Relaxed structures from a DFT study of a vacancy of W beside an adatom of H in free-standing monolayer 2H-WS2

They can include metastable forms and reference structures, such as a clean host or a free molecule. Learned potentials proposed many of the starting structures, and made any amorphous part.

A slab (HS72W35, charge +2, net moment 1 μB), relaxed in r2SCAN+rVV10:
108
Lattice="19.0199 0 0 -9.5099 16.4717 0 0 0 19" pbc="T T F"
S 3.165 1.826 7.307
S 6.353 1.835 7.32
S 9.519 1.832 7.339
S 0.028 1.897 7.334
S -1.588 4.595 7.321
S 1.597 4.64 7.302
S 4.766 4.584 7.32
S 7.931 4.579 7.333
S 11.096 4.571 7.34
S 14.262 4.556 7.341
S -3.175 7.323 7.326
S 0.001 7.339 7.322
S 3.179 7.338 7.332
S 6.346 7.326 7.339
S 9.507 7.323 7.34
S 12.673 7.316 7.33
S -4.755 10.06 7.326
S -1.579 10.068 7.327
S 1.591 10.074 7.341
S 11.077 10.072 7.342
S -6.324 12.797 7.32
S -3.153 12.802 7.322
S 0.011 12.812 7.341
S -7.851 15.545 7.333
S -4.693 15.534 7.301
S -1.565 15.555 7.331
S 12.687 1.822 7.363
S 15.881 1.777 7.406
S 4.756 10.069 7.359
S 7.923 10.075 7.364
S 3.175 12.813 7.376
S 6.322 12.806 7.407
S 9.48 12.863 7.405
S 4.742 15.542 7.407
S 1.589 15.555 7.359
S 8.023 15.613 7.711
W 1.576 2.815 8.847
W -6.282 16.428 8.848
W 6.357 0.006 8.886
W 9.508 0.005 8.909
W 12.657 0.005 8.944
W 4.753 2.743 8.875
W 7.928 2.746 8.896
W 11.093 2.746 8.913
W 14.273 2.74 8.928
W -1.556 2.798 8.914
W 0.001 5.511 8.884
W 3.184 5.501 8.887
W 6.343 5.491 8.896
W 9.512 5.491 8.901
W 12.68 5.49 8.901
W 15.841 5.495 8.893
W -1.587 8.241 8.89
W 1.586 8.241 8.897
W 4.759 8.231 8.909
W 7.925 8.233 8.913
W 11.096 8.235 8.901
W 14.261 8.233 8.891
W -3.166 10.976 8.89
W -0.001 10.98 8.902
W 3.163 10.973 8.925
W 6.334 10.958 8.944
W 9.51 10.99 8.928
W 12.68 10.97 8.893
W -7.864 13.723 8.913
W -4.736 13.716 8.884
W -1.58 13.723 8.897
W 1.575 13.723 8.925
W 4.736 13.715 8.972
W 7.852 13.68 9.014
W 6.264 16.43 9.014
S 0.009 1.825 10.355
S 3.14 1.812 10.4
S 1.587 4.601 10.449
S -4.731 15.545 10.449
S -7.926 15.568 10.351
S 6.333 1.834 10.451
S 9.501 1.837 10.473
S 12.669 1.848 10.493
S 15.871 1.846 10.499
S -1.58 4.62 10.464
S 4.756 4.566 10.452
S 7.925 4.574 10.462
S 11.094 4.582 10.469
S 14.265 4.587 10.471
S -3.172 7.327 10.455
S -0.003 7.33 10.457
S 3.168 7.317 10.463
S 6.342 7.308 10.473
S 9.516 7.315 10.469
S 12.682 7.321 10.463
S 4.738 10.037 10.492
S 7.935 10.046 10.493
S -4.75 10.06 10.455
S -1.59 10.063 10.46
S 1.571 10.056 10.475
S 11.105 10.059 10.471
S 6.283 12.741 10.55
S -6.299 12.792 10.464
S -3.163 12.803 10.457
S -0.015 12.804 10.475
S 3.134 12.79 10.507
S 9.535 12.821 10.499
S 4.666 15.541 10.549
S -1.588 15.555 10.463
S 1.552 15.555 10.492
S 7.83 15.501 10.672
H 7.066 15.06 11.699

A slab (HS72W35, charge +2, net moment 1 μB), relaxed in r2SCAN+rVV10:
108
Lattice="19.0199 0 0 -9.5099 16.4717 0 0 0 19" pbc="T T F"
S 1.596 4.639 7.745
S -4.695 15.535 7.744
S 3.163 1.826 7.752
S 6.352 1.835 7.76
S 9.519 1.832 7.777
S 12.69 1.821 7.804
S 0.029 1.892 7.795
S -1.589 4.594 7.764
S 4.766 4.583 7.76
S 7.932 4.578 7.771
S 11.097 4.57 7.779
S 14.263 4.552 7.784
S -3.176 7.321 7.766
S -0.001 7.337 7.762
S 3.177 7.337 7.769
S 6.346 7.327 7.775
S 9.507 7.323 7.778
S 12.672 7.315 7.769
S -4.757 10.059 7.765
S -1.582 10.067 7.765
S 1.588 10.073 7.778
S 4.753 10.069 7.795
S 7.922 10.077 7.801
S 11.075 10.074 7.781
S -6.325 12.798 7.762
S -3.156 12.802 7.762
S 0.007 12.811 7.779
S 3.171 12.812 7.815
S 6.316 12.809 7.848
S 9.477 12.871 7.849
S -7.854 15.548 7.79
S 4.741 15.538 7.85
S -1.567 15.555 7.77
S 1.587 15.554 7.797
S 15.887 1.771 7.853
S 8.021 15.611 8.167
W 6.357 0.007 9.327
W 9.507 0.005 9.347
W 4.753 2.744 9.317
W 7.928 2.747 9.334
W 1.579 2.82 9.295
W 0 5.511 9.328
W 3.185 5.502 9.326
W 6.343 5.492 9.333
W 9.512 5.491 9.339
W 12.68 5.489 9.34
W 15.84 5.494 9.334
W -1.589 8.24 9.329
W 1.584 8.24 9.335
W 4.758 8.23 9.345
W 7.925 8.234 9.35
W 11.094 8.236 9.339
W 14.259 8.232 9.33
W -3.168 10.975 9.329
W -0.004 10.979 9.34
W 12.678 10.97 9.333
W -4.738 13.716 9.327
W -1.582 13.723 9.336
W -6.279 16.429 9.295
W 12.655 0.004 9.384
W 11.094 2.745 9.352
W 14.276 2.735 9.371
W -1.558 2.802 9.362
W 3.159 10.971 9.362
W 6.331 10.957 9.381
W 9.507 10.994 9.367
W -7.863 13.719 9.357
W 1.571 13.722 9.363
W 4.729 13.711 9.414
W 7.842 13.68 9.461
W 6.26 16.422 9.463
S 3.143 1.815 10.846
S 0.009 1.855 10.823
S -7.909 15.557 10.812
S 6.335 1.836 10.891
S 9.501 1.837 10.911
S 12.669 1.846 10.934
S 15.877 1.837 10.945
S -1.583 4.626 10.909
S 1.59 4.607 10.893
S 4.758 4.568 10.891
S 7.925 4.576 10.9
S 11.093 4.581 10.908
S 14.264 4.584 10.912
S -3.174 7.328 10.895
S -0.004 7.332 10.897
S 3.168 7.319 10.901
S 6.342 7.31 10.909
S 9.514 7.316 10.906
S 12.68 7.32 10.902
S 4.735 10.035 10.928
S 7.933 10.048 10.93
S -4.752 10.059 10.895
S -1.592 10.062 10.899
S 1.569 10.055 10.913
S 11.102 10.061 10.91
S -6.298 12.788 10.907
S -3.163 12.802 10.897
S -0.018 12.802 10.913
S 3.127 12.786 10.946
S 9.529 12.828 10.942
S -4.727 15.544 10.893
S -1.588 15.555 10.902
S 1.548 15.554 10.93
S 6.272 12.73 10.994
S 4.651 15.535 10.996
H 8.783 16.059 10.972
S 7.638 15.391 11.256

A slab (HS72W35, charge +2, net moment 3 μB), relaxed in r2SCAN+rVV10:
108
Lattice="19.0199 0 0 -9.5099 16.4717 0 0 0 19" pbc="T T F"
S 3.145 1.814 7.332
S 6.343 1.832 7.329
S 9.518 1.83 7.346
S -1.585 4.594 7.331
S 1.594 4.64 7.309
S 4.759 4.576 7.329
S 7.928 4.576 7.341
S 11.098 4.57 7.347
S 14.267 4.556 7.349
S -3.173 7.323 7.334
S 0.002 7.34 7.331
S 3.179 7.337 7.338
S 6.345 7.325 7.346
S 9.508 7.323 7.347
S 12.675 7.317 7.34
S -4.755 10.062 7.335
S -1.58 10.069 7.336
S 1.593 10.075 7.347
S -6.328 12.802 7.333
S -3.154 12.803 7.332
S 0.012 12.813 7.347
S -4.699 15.531 7.31
S -1.567 15.555 7.338
S 12.69 1.819 7.365
S 15.883 1.789 7.398
S 0.031 1.901 7.351
S 4.759 10.073 7.361
S 7.921 10.077 7.365
S 11.081 10.074 7.35
S 3.178 12.815 7.374
S 6.335 12.815 7.406
S 9.49 12.853 7.397
S 4.754 15.547 7.405
S -7.861 15.55 7.363
S 1.593 15.555 7.362
S 8.047 15.629 7.722
W 6.354 0.003 8.892
W 9.51 0.003 8.911
W 12.664 0.003 8.942
W 4.746 2.739 8.884
W 7.924 2.744 8.899
W 11.097 2.745 8.914
W 14.272 2.736 8.929
W -1.571 2.791 8.918
W 1.56 2.827 8.867
W -3.173 5.497 8.899
W 0.004 5.514 8.891
W 3.181 5.502 8.892
W 6.339 5.488 8.899
W 9.51 5.489 8.904
W 12.682 5.488 8.904
W -1.586 8.241 8.895
W 1.587 8.243 8.9
W 4.759 8.234 8.91
W 7.927 8.235 8.914
W 11.095 8.236 8.904
W 14.262 8.233 8.897
W -6.335 10.975 8.9
W -3.167 10.977 8.896
W 0 10.981 8.905
W 3.168 10.977 8.924
W 6.334 10.964 8.941
W 9.507 10.986 8.929
W -7.887 13.711 8.92
W -4.734 13.718 8.893
W -1.578 13.724 8.901
W 1.581 13.725 8.924
W -6.283 16.409 8.871
W 4.738 13.715 8.966
W 7.88 13.69 9.009
W 6.288 16.44 9.006
S 3.129 1.807 10.41
S 0.017 1.862 10.39
S -7.894 15.561 10.388
S 6.328 1.832 10.454
S 9.502 1.835 10.469
S 12.672 1.842 10.492
S 15.874 1.854 10.499
S -1.577 4.616 10.468
S 1.587 4.613 10.461
S 4.752 4.563 10.454
S 7.922 4.573 10.46
S 11.095 4.58 10.466
S 14.268 4.582 10.469
S -3.171 7.327 10.458
S -0.001 7.333 10.459
S 3.17 7.321 10.463
S 6.341 7.31 10.469
S 9.515 7.315 10.467
S 12.681 7.32 10.462
S 4.742 10.044 10.488
S 7.931 10.05 10.491
S -4.75 10.061 10.459
S -1.588 10.064 10.461
S 1.576 10.06 10.472
S 11.104 10.061 10.47
S -6.304 12.798 10.47
S -3.16 12.803 10.46
S -0.01 12.806 10.473
S 3.141 12.794 10.503
S 6.296 12.755 10.54
S 9.543 12.811 10.504
S -4.722 15.539 10.463
S 4.686 15.543 10.54
S -1.586 15.555 10.463
S 1.56 15.555 10.488
S 7.86 15.515 10.657
H 7.102 15.077 11.691

A slab (HS72W35, net moment 1 μB), relaxed in r2SCAN+rVV10:
108
Lattice="19.0199 0 0 -9.5099 16.4717 0 0 0 19" pbc="T T F"
S 6.336 1.824 7.84
S 9.509 1.83 7.814
S 12.689 1.827 7.797
S 15.904 1.801 7.8
S 0.007 1.891 7.84
S -1.581 4.629 7.801
S 1.598 4.59 7.827
S 4.76 4.561 7.826
S 7.93 4.57 7.815
S 11.101 4.573 7.807
S 14.276 4.57 7.799
S -3.173 7.336 7.809
S 0 7.337 7.806
S 3.171 7.322 7.806
S 6.348 7.315 7.808
S 9.518 7.321 7.812
S 12.682 7.322 7.813
S 4.742 10.049 7.799
S -4.757 10.073 7.829
S -1.595 10.074 7.816
S 1.571 10.064 7.804
S 7.941 10.071 7.811
S 11.099 10.079 7.828
S -3.18 12.818 7.845
S -0.02 12.809 7.814
S 3.136 12.791 7.793
S 6.298 12.768 7.792
S 1.558 15.549 7.803
S 4.681 15.522 7.78
S 7.787 15.475 7.754
S -1.597 15.555 7.83
S 3.149 1.799 7.885
S -6.325 12.818 7.869
S 9.528 12.872 7.861
S -4.767 15.556 7.882
S -8.065 15.629 8.183
W 14.294 2.729 9.35
W -1.51 2.796 9.346
W 6.305 16.386 9.312
W 6.357 0.002 9.414
W 9.508 -0.001 9.38
W 4.759 2.744 9.41
W 7.934 2.746 9.386
W 11.107 2.741 9.368
W 1.586 2.784 9.422
W -3.175 5.504 9.367
W 0.003 5.521 9.375
W 3.184 5.508 9.38
W 6.348 5.49 9.378
W 9.518 5.488 9.373
W 12.691 5.483 9.368
W -4.755 8.235 9.379
W -1.585 8.244 9.375
W 1.585 8.242 9.371
W 4.755 8.231 9.368
W 7.93 8.236 9.371
W 11.099 8.235 9.38
W -3.168 10.979 9.395
W -0.006 10.98 9.377
W 3.156 10.971 9.364
W 6.326 10.954 9.362
W 9.512 10.995 9.388
W 12.683 10.967 9.408
W -4.741 13.72 9.437
W -1.584 13.725 9.395
W 1.57 13.718 9.369
W 4.716 13.698 9.352
W 7.841 13.716 9.37
W 3.146 16.466 9.359
W -7.859 13.717 9.457
W -6.292 16.469 9.493
S 9.528 1.833 10.94
S 12.706 1.826 10.92
S 15.915 1.776 10.865
S -1.587 4.61 10.93
S 7.937 4.581 10.941
S 11.107 4.57 10.931
S 14.279 4.553 10.924
S -3.169 7.323 10.937
S 0.002 7.339 10.941
S 3.174 7.335 10.939
S 6.346 7.324 10.934
S 9.512 7.317 10.936
S 12.683 7.308 10.938
S -1.579 10.062 10.948
S 1.582 10.065 10.936
S 4.743 10.054 10.93
S 7.922 10.065 10.935
S 0.004 12.804 10.946
S 3.15 12.796 10.93
S 6.283 12.769 10.924
S 9.477 12.842 10.943
S 4.719 15.532 10.909
S 7.844 15.488 10.892
S 1.58 15.55 10.934
H -8.853 16.104 10.93
S 6.361 1.842 10.966
S 0.009 1.926 10.952
S 3.172 1.863 10.996
S 1.596 4.634 10.951
S 4.766 4.592 10.951
S -4.745 10.046 10.957
S 11.084 10.057 10.955
S -6.298 12.758 11.007
S -3.145 12.796 10.974
S -4.683 15.547 11.017
S -1.561 15.555 10.961
S -7.709 15.441 11.246

A slab (HS72W35, net moment 1 μB), relaxed in r2SCAN+rVV10:
108
Lattice="19.0199 0 0 -9.5099 16.4717 0 0 0 19" pbc="T T F"
S 3.12 1.799 7.35
S 0.001 1.983 7.316
S 1.592 4.659 7.341
S -4.701 15.522 7.349
S 6.333 1.823 7.355
S 9.513 1.827 7.374
S 12.692 1.821 7.394
S 15.894 1.789 7.433
S -1.598 4.624 7.359
S 4.748 4.569 7.356
S 7.921 4.57 7.367
S 11.093 4.566 7.375
S 14.263 4.557 7.376
S -3.175 7.337 7.362
S 3.179 7.346 7.365
S 6.341 7.32 7.375
S 9.505 7.316 7.375
S 12.674 7.314 7.37
S 0.002 7.357 7.356
S -4.75 10.06 7.365
S -1.576 10.076 7.365
S 1.597 10.082 7.375
S 4.763 10.075 7.389
S 7.923 10.069 7.398
S 11.083 10.065 7.383
S -6.325 12.785 7.376
S -3.149 12.799 7.361
S 0.017 12.814 7.376
S 3.185 12.817 7.404
S 6.352 12.821 7.44
S 9.497 12.838 7.434
S -7.849 15.501 7.354
S -1.564 15.55 7.367
S 4.759 15.546 7.432
S 1.597 15.555 7.391
S 8.071 15.651 7.746
W 9.511 -0.001 8.94
W 4.727 2.726 8.904
W 7.914 2.738 8.927
W 11.093 2.741 8.943
W -1.551 2.82 8.949
W 1.527 2.815 8.864
W -3.184 5.515 8.927
W -0.002 5.536 8.916
W 3.178 5.512 8.921
W 6.331 5.48 8.927
W 9.505 5.483 8.934
W 12.679 5.486 8.934
W -4.757 8.237 8.929
W 4.758 8.237 8.941
W 7.923 8.226 8.945
W 11.093 8.227 8.937
W -1.584 8.251 8.927
W 1.588 8.251 8.931
W -6.328 10.959 8.936
W -3.161 10.977 8.93
W 0.006 10.986 8.937
W -4.726 13.706 8.926
W -1.574 13.721 8.933
W -6.333 16.376 8.887
W -3.153 16.467 8.921
W 12.669 0.004 8.972
W 14.275 2.739 8.957
W 3.173 10.981 8.955
W 6.337 10.964 8.972
W 9.51 10.975 8.965
W -7.888 13.707 8.962
W 1.587 13.725 8.955
W 4.747 13.718 8.995
W 7.908 13.688 9.046
W 6.303 16.426 9.024
S 3.091 1.793 10.413
S -0.019 1.915 10.441
S 6.312 1.826 10.479
S 9.496 1.832 10.499
S 12.675 1.843 10.521
S 15.886 1.848 10.517
S -1.591 4.648 10.491
S 1.583 4.61 10.47
S 4.74 4.55 10.479
S 7.914 4.565 10.491
S 11.09 4.575 10.499
S 14.266 4.583 10.501
S -3.172 7.338 10.492
S 0 7.345 10.493
S 3.169 7.326 10.496
S 6.336 7.301 10.5
S 9.51 7.307 10.501
S 12.681 7.315 10.496
S 4.745 10.046 10.521
S 7.929 10.041 10.524
S 11.106 10.048 10.507
S -4.743 10.056 10.497
S -1.582 10.069 10.496
S 1.581 10.066 10.506
S -6.296 12.778 10.5
S -3.154 12.801 10.497
S -0.003 12.808 10.507
S 3.15 12.797 10.534
S 9.548 12.791 10.546
S -7.876 15.52 10.461
S -4.729 15.54 10.479
S -1.584 15.553 10.495
S 1.564 15.556 10.519
S 6.308 12.758 10.568
S 4.696 15.546 10.567
S 7.881 15.519 10.681
H 7.091 15.066 11.684

A slab (HS72W35, net moment 1 μB), relaxed in r2SCAN+rVV10:
108
Lattice="19.0199 0 0 -9.5099 16.4717 0 0 0 19" pbc="T T F"
S 3.117 1.796 7.798
S 6.329 1.821 7.797
S 9.509 1.825 7.811
S 12.689 1.817 7.828
S -0.001 1.985 7.757
S -1.602 4.628 7.792
S 4.747 4.566 7.796
S 7.919 4.568 7.805
S 11.09 4.565 7.81
S 14.261 4.555 7.81
S 1.592 4.655 7.779
S -3.179 7.337 7.796
S 3.176 7.345 7.802
S 6.339 7.319 7.812
S 9.502 7.316 7.813
S 12.671 7.314 7.806
S -0.001 7.357 7.791
S -4.755 10.061 7.803
S -1.58 10.076 7.802
S 1.593 10.081 7.812
S 4.759 10.074 7.827
S 7.92 10.07 7.836
S 11.08 10.066 7.822
S -6.333 12.788 7.823
S -3.156 12.8 7.803
S 0.011 12.813 7.814
S 3.18 12.814 7.843
S -7.871 15.514 7.831
S -4.711 15.524 7.798
S -1.571 15.549 7.807
S 1.591 15.552 7.828
S 15.894 1.783 7.862
S 6.345 12.82 7.879
S 9.492 12.842 7.88
S 4.752 15.538 7.868
S 8.059 15.642 8.183
W 4.725 2.725 9.348
W 1.528 2.817 9.311
W -6.335 16.379 9.343
W 12.666 0.002 9.407
W 7.912 2.737 9.366
W 11.092 2.739 9.379
W 14.276 2.734 9.388
W -1.553 2.821 9.373
W -0.005 5.536 9.351
W 3.177 5.512 9.358
W 6.329 5.479 9.366
W 9.503 5.482 9.371
W 12.677 5.483 9.369
W 15.833 5.514 9.361
W -1.588 8.25 9.362
W 4.755 8.236 9.377
W 7.921 8.226 9.383
W 11.09 8.226 9.375
W 14.26 8.235 9.365
W 1.585 8.25 9.367
W -3.165 10.976 9.368
W 0.001 10.984 9.375
W 3.168 10.978 9.393
W 6.333 10.963 9.411
W 9.507 10.975 9.406
W 12.688 10.958 9.377
W -7.892 13.704 9.415
W -4.731 13.706 9.372
W -1.578 13.72 9.373
W 1.581 13.723 9.393
W 4.742 13.715 9.435
W -3.157 16.467 9.365
W -0.002 16.469 9.378
W 7.898 13.684 9.49
W 6.299 16.417 9.456
S 3.09 1.798 10.863
S 6.312 1.827 10.922
S 9.496 1.831 10.937
S 15.893 1.84 10.944
S -0.019 1.939 10.897
S -1.595 4.646 10.924
S 1.582 4.617 10.908
S 4.738 4.552 10.918
S 7.913 4.565 10.929
S 11.089 4.573 10.934
S 14.265 4.577 10.933
S -3.175 7.335 10.927
S -0.004 7.343 10.929
S 3.167 7.326 10.933
S 6.333 7.301 10.938
S 9.508 7.305 10.938
S 12.679 7.312 10.932
S 11.102 10.046 10.947
S -4.746 10.053 10.936
S -1.586 10.067 10.934
S 1.576 10.063 10.944
S -6.297 12.771 10.947
S -3.156 12.798 10.938
S -0.007 12.806 10.946
S -7.854 15.501 10.944
S -4.726 15.538 10.927
S -1.585 15.552 10.936
H 8.859 16.093 10.922
S 12.676 1.842 10.954
S 4.742 10.043 10.959
S 7.924 10.039 10.962
S 3.144 12.794 10.973
S 6.297 12.751 11.013
S 9.538 12.79 10.99
S 4.688 15.543 11.006
S 1.562 15.555 10.956
S 7.718 15.425 11.243

A slab (HS72W35, net moment 3 μB), relaxed in r2SCAN+rVV10:
108
Lattice="19.0199 0 0 -9.5099 16.4717 0 0 0 19" pbc="T T F"
S 1.595 4.623 7.34
S -4.715 15.541 7.342
S 3.171 1.829 7.351
S 6.349 1.833 7.356
S 9.518 1.829 7.368
S 12.689 1.82 7.385
S 15.882 1.781 7.415
S 0.032 1.886 7.366
S -1.584 4.595 7.353
S 4.763 4.581 7.355
S 7.931 4.577 7.363
S 11.099 4.57 7.368
S 14.268 4.557 7.369
S -3.172 7.323 7.356
S 0.001 7.338 7.352
S 3.175 7.334 7.359
S 6.344 7.325 7.368
S 9.509 7.322 7.368
S 12.677 7.317 7.362
S -4.755 10.062 7.357
S -1.583 10.068 7.357
S 1.586 10.071 7.367
S 4.751 10.065 7.379
S 7.921 10.073 7.386
S 11.083 10.073 7.371
S -6.327 12.803 7.356
S -3.158 12.804 7.354
S 0.004 12.81 7.367
S 3.165 12.807 7.392
S 6.318 12.801 7.416
S 9.485 12.852 7.415
S 4.735 15.538 7.416
S -7.878 15.558 7.381
S -1.573 15.554 7.36
S 1.583 15.551 7.38
S 7.999 15.596 7.7
W 6.354 0 8.918
W 9.506 -0.001 8.933
W 4.757 2.746 8.913
W 7.928 2.745 8.925
W 11.098 2.744 8.936
W 14.276 2.737 8.946
W -1.549 2.782 8.93
W 1.589 2.798 8.896
W -3.173 5.496 8.922
W 0.003 5.513 8.914
W 3.18 5.504 8.918
W 6.343 5.49 8.925
W 9.513 5.49 8.928
W 12.684 5.487 8.927
W -4.756 8.235 8.921
W -1.586 8.24 8.919
W 1.584 8.24 8.924
W 4.754 8.232 8.933
W 7.926 8.234 8.936
W 11.096 8.235 8.928
W -6.336 10.975 8.924
W -3.168 10.977 8.92
W -0.004 10.979 8.928
W 3.16 10.972 8.945
W 9.509 10.987 8.948
W -7.884 13.728 8.934
W -4.737 13.718 8.917
W -1.583 13.723 8.925
W 1.573 13.721 8.945
W -6.294 16.451 8.9
W 6.326 10.958 8.96
W 4.727 13.708 8.98
W 7.862 13.677 9.015
W 6.273 16.43 9.01
W 3.145 16.469 8.96
S 0.017 1.823 10.386
S -7.926 15.574 10.391
S 3.155 1.822 10.455
S 6.338 1.832 10.482
S 9.506 1.833 10.494
S 12.676 1.84 10.51
S 15.881 1.839 10.507
S -1.576 4.607 10.486
S 1.588 4.602 10.481
S 4.756 4.572 10.482
S 7.927 4.574 10.488
S 11.097 4.578 10.492
S 14.27 4.579 10.493
S -3.17 7.325 10.484
S -0.002 7.331 10.485
S 3.167 7.32 10.49
S 6.341 7.312 10.494
S 9.515 7.316 10.493
S 12.683 7.319 10.488
S 4.736 10.04 10.511
S -4.751 10.062 10.485
S -1.59 10.063 10.487
S 1.571 10.057 10.498
S 7.93 10.052 10.511
S 11.103 10.062 10.494
S -6.311 12.803 10.49
S -3.164 12.804 10.486
S -0.014 12.803 10.498
S 3.134 12.789 10.523
S 9.536 12.819 10.514
S -4.734 15.546 10.482
S -1.588 15.553 10.49
S 1.555 15.552 10.511
S 6.285 12.748 10.555
S 4.676 15.538 10.553
S 7.847 15.505 10.654
H 7.062 15.053 11.66

A slab (HS72W35, charge +1), relaxed in r2SCAN+rVV10:
108
Lattice="19.0199 0 0 -9.5099 16.4717 0 0 0 19" pbc="T T F"
S 3.139 1.812 7.306
S 6.342 1.826 7.331
S -0.003 1.949 7.303
S -1.599 4.608 7.345
S 1.591 4.649 7.32
S 4.753 4.578 7.331
S 7.924 4.574 7.346
S -3.173 7.33 7.343
S 0.002 7.349 7.337
S 3.178 7.344 7.346
S 12.673 7.316 7.348
S -4.747 10.057 7.343
S -1.573 10.072 7.346
S -6.318 12.782 7.345
S -3.144 12.798 7.337
S -7.822 15.492 7.302
S -4.688 15.524 7.32
S -1.56 15.551 7.346
S 9.515 1.829 7.355
S 12.69 1.823 7.382
S 15.885 1.782 7.428
S 11.093 4.569 7.355
S 14.261 4.558 7.359
S 6.342 7.324 7.355
S 9.504 7.321 7.355
S 1.598 10.08 7.36
S 4.761 10.075 7.377
S 7.924 10.077 7.382
S 11.079 10.07 7.359
S 0.019 12.814 7.36
S 3.186 12.82 7.395
S 6.338 12.819 7.43
S 9.487 12.865 7.428
S 4.761 15.549 7.429
S 1.597 15.556 7.377
S 8.065 15.637 7.738
W 1.534 2.796 8.835
W -6.32 16.401 8.836
W 6.36 -0.001 8.899
W 9.511 0.002 8.924
W 4.734 2.732 8.877
W 7.917 2.742 8.907
W 11.09 2.745 8.928
W 14.273 2.743 8.946
W -1.549 2.802 8.94
W -0.002 5.525 8.897
W 3.18 5.507 8.899
W 6.334 5.484 8.907
W 9.506 5.487 8.914
W 12.677 5.489 8.916
W 15.835 5.508 8.911
W -1.583 8.246 8.908
W 1.587 8.246 8.914
W 4.758 8.234 8.924
W 7.923 8.23 8.927
W 11.093 8.233 8.916
W 14.263 8.234 8.908
W -3.16 10.976 8.908
W 0.006 10.983 8.921
W 3.171 10.979 8.943
W 9.513 10.988 8.946
W 12.689 10.958 8.911
W -7.857 13.728 8.939
W -4.725 13.706 8.897
W -1.574 13.722 8.914
W 1.584 13.727 8.943
W 12.664 0.006 8.962
W 6.338 10.963 8.962
W 4.746 13.721 8.99
W 7.873 13.696 9.034
W 6.288 16.441 9.034
S 3.107 1.793 10.383
S -0.016 1.875 10.414
S 1.585 4.594 10.446
S -7.894 15.519 10.414
S -4.738 15.546 10.446
S 6.315 1.83 10.457
S 9.493 1.836 10.483
S 12.667 1.849 10.508
S 15.869 1.853 10.519
S -1.589 4.639 10.476
S 4.743 4.552 10.457
S 7.915 4.569 10.472
S 11.088 4.58 10.482
S 14.262 4.59 10.488
S -3.172 7.335 10.474
S 0 7.335 10.475
S 3.168 7.319 10.477
S 6.338 7.302 10.483
S 9.511 7.311 10.482
S 12.679 7.32 10.477
S 4.743 10.04 10.508
S 7.936 10.045 10.508
S -4.743 10.056 10.473
S -1.583 10.066 10.478
S 1.578 10.061 10.492
S 11.107 10.055 10.488
S -6.287 12.775 10.475
S -3.157 12.802 10.475
S -0.007 12.807 10.492
S 3.144 12.795 10.524
S 9.541 12.815 10.519
S -1.587 15.555 10.477
S 1.557 15.558 10.508
S 6.297 12.751 10.564
S 4.681 15.548 10.564
S 7.85 15.513 10.694
H 7.063 15.059 11.698

A slab (HS72W35, charge +1), relaxed in r2SCAN+rVV10:
108
Lattice="19.0199 0 0 -9.5099 16.4717 0 0 0 19" pbc="T T F"
S 3.136 1.809 7.754
S 6.339 1.826 7.768
S 9.514 1.829 7.788
S 12.69 1.821 7.813
S -0.002 1.936 7.761
S -1.599 4.607 7.781
S 1.59 4.642 7.761
S 4.752 4.575 7.768
S 7.923 4.573 7.78
S 11.092 4.568 7.788
S 14.261 4.555 7.792
S -3.175 7.329 7.777
S 0.001 7.346 7.773
S 3.176 7.341 7.78
S 6.341 7.323 7.787
S 9.503 7.32 7.788
S 12.671 7.314 7.781
S -4.749 10.056 7.776
S -1.576 10.07 7.779
S 1.594 10.077 7.792
S 4.758 10.073 7.807
S 7.923 10.077 7.812
S 11.077 10.071 7.791
S -6.317 12.78 7.779
S -3.147 12.797 7.772
S 0.015 12.812 7.792
S 3.18 12.816 7.826
S -7.829 15.497 7.755
S -4.693 15.526 7.76
S -1.563 15.55 7.78
S 1.594 15.554 7.808
S 15.889 1.778 7.86
S 6.329 12.817 7.858
S 9.484 12.869 7.857
S 4.755 15.543 7.859
S 8.053 15.63 8.168
W 6.36 -0.002 9.335
W 4.733 2.732 9.317
W 7.917 2.742 9.341
W 1.536 2.797 9.287
W -0.004 5.524 9.336
W 3.179 5.506 9.336
W 6.334 5.484 9.341
W 9.505 5.487 9.347
W 12.677 5.487 9.35
W 15.834 5.507 9.345
W -1.585 8.244 9.342
W 1.585 8.244 9.348
W 11.091 8.233 9.349
W 14.261 8.233 9.341
W -3.162 10.975 9.342
W 12.687 10.957 9.344
W -4.727 13.705 9.334
W -1.576 13.721 9.347
W -6.319 16.402 9.286
W 9.509 0.001 9.356
W 12.663 0.004 9.392
W 11.09 2.744 9.36
W 14.274 2.739 9.378
W -1.551 2.803 9.375
W 4.757 8.233 9.356
W 7.922 8.231 9.359
W 0.003 10.981 9.354
W 3.167 10.976 9.374
W 6.336 10.962 9.391
W 9.51 10.991 9.376
W -7.856 13.726 9.369
W 1.58 13.724 9.375
W 4.741 13.717 9.422
W 7.864 13.694 9.463
W 6.283 16.433 9.464
S 3.111 1.794 10.831
S 6.317 1.829 10.895
S 9.495 1.835 10.917
S 12.669 1.846 10.939
S -0.017 1.905 10.883
S -1.593 4.64 10.912
S 1.586 4.601 10.887
S 4.744 4.554 10.895
S 7.916 4.569 10.906
S 11.088 4.579 10.915
S 14.261 4.585 10.92
S -3.174 7.333 10.907
S -0.002 7.336 10.91
S 3.168 7.32 10.912
S 6.338 7.304 10.916
S 9.51 7.312 10.914
S 12.677 7.318 10.91
S 4.742 10.039 10.938
S 7.934 10.047 10.938
S -4.746 10.055 10.907
S -1.586 10.065 10.912
S 1.576 10.059 10.925
S 11.102 10.057 10.919
S -6.289 12.772 10.91
S -3.157 12.8 10.91
S -0.01 12.805 10.925
S 9.535 12.824 10.947
S -7.869 15.505 10.878
S -4.732 15.543 10.886
S -1.586 15.553 10.911
S 1.556 15.556 10.939
H 8.83 16.074 10.947
S 15.873 1.843 10.951
S 6.288 12.744 10.998
S 3.139 12.792 10.956
S 4.672 15.543 10.999
S 7.68 15.413 11.246
